Relaxed crystal structures

SrYPt4Si4 (P4mm), relaxed in r2SCAN:
{"group": "P4mm", "cell": {"a": 4.231, "c": 9.908}, "sites": [["Sr", "1a", 0, 0, 0], ["Y", "1b", 0.5, 0.5, 0.4893], ["Pt", "1a", 0, 0, 0.3745], ["Pt", "1b", 0.5, 0.5, 0.1282], ["Pt", "2c", 0.5, 0, 0.7404], ["Si", "1a", 0, 0, 0.6147], ["Si", "1b", 0.5, 0.5, 0.8731], ["Si", "2c", 0.5, 0, 0.2514]]}

Mg2PtSi (F-43m), relaxed in r2SCAN:
{"group": "F-43m", "cell": {"a": 6.29}, "sites": [["Si", "4a", 0, 0, 0], ["Mg", "4b", 0.5, 0.5, 0.5], ["Pt", "4c", 0.25, 0.25, 0.25], ["Mg", "4d", 0.75, 0.75, 0.75]]}

Mg2PtSi (Fm-3m), relaxed in r2SCAN:
{"group": "Fm-3m", "cell": {"a": 6.383}, "sites": [["Si", "4a", 0, 0, 0], ["Pt", "4b", 0.5, 0.5, 0.5], ["Mg", "8c", 0.25, 0.25, 0.25]]}

LiScPtSi (F-43m), relaxed in r2SCAN:
{"group": "F-43m", "cell": {"a": 6.177}, "sites": [["Si", "4a", 0, 0, 0], ["Sc", "4b", 0.5, 0.5, 0.5], ["Pt", "4c", 0.25, 0.25, 0.25], ["Li", "4d", 0.75, 0.75, 0.75]]}

Li3Sc4Pt4Si4 (P-43m), relaxed in r2SCAN:
{"group": "P-43m", "cell": {"a": 6.16}, "sites": [["Li", "3c", 0, 0.5, 0.5], ["Pt", "1b", 0.5, 0.5, 0.5], ["Pt", "3d", 0.5, 0, 0], ["Si", "4e", 0.2528, 0.2528, 0.2528], ["Sc", "4e", 0.7614, 0.7614, 0.7614]]}

Li3Lu4Pt4Si4 (P-43m), relaxed in r2SCAN:
{"group": "P-43m", "cell": {"a": 6.32}, "sites": [["Li", "3c", 0, 0.5, 0.5], ["Pt", "1b", 0.5, 0.5, 0.5], ["Pt", "3d", 0.5, 0, 0], ["Si", "4e", 0.2548, 0.2548, 0.2548], ["Lu", "4e", 0.7613, 0.7613, 0.7613]]}

Li3Sc5Pt4Si4 (P-43m), relaxed in r2SCAN:
{"group": "P-43m", "cell": {"a": 6.255}, "sites": [["Li", "3c", 0, 0.5, 0.5], ["Sc", "1a", 0, 0, 0], ["Pt", "1b", 0.5, 0.5, 0.5], ["Pt", "3d", 0.5, 0, 0], ["Si", "4e", 0.2502, 0.2502, 0.2502], ["Sc", "4e", 0.7444, 0.7444, 0.7444]]}

NaMgPtSi (P63mc), relaxed in r2SCAN:
{"group": "P6_3mc", "cell": {"a": 4.213, "c": 10.033}, "sites": [["Pt", "2b", "1/3", "2/3", 0.25], ["Si", "2a", 0, 0, 0.2384], ["Na", "2b", "1/3", "2/3", 0.5613], ["Mg", "2b", "1/3", "2/3", 0.8702]]}

Li2MgPtSi (R3m), relaxed in r2SCAN:
{"group": "R3m", "cell": {"a": 4.435, "c": 13.204}, "sites": [["Pt", "3a", 0, 0, 0], ["Si", "3a", 0, 0, 0.177], ["Li", "3a", 0, 0, 0.3756], ["Mg", "3a", 0, 0, 0.5947], ["Li", "3a", 0, 0, 0.7994]]}
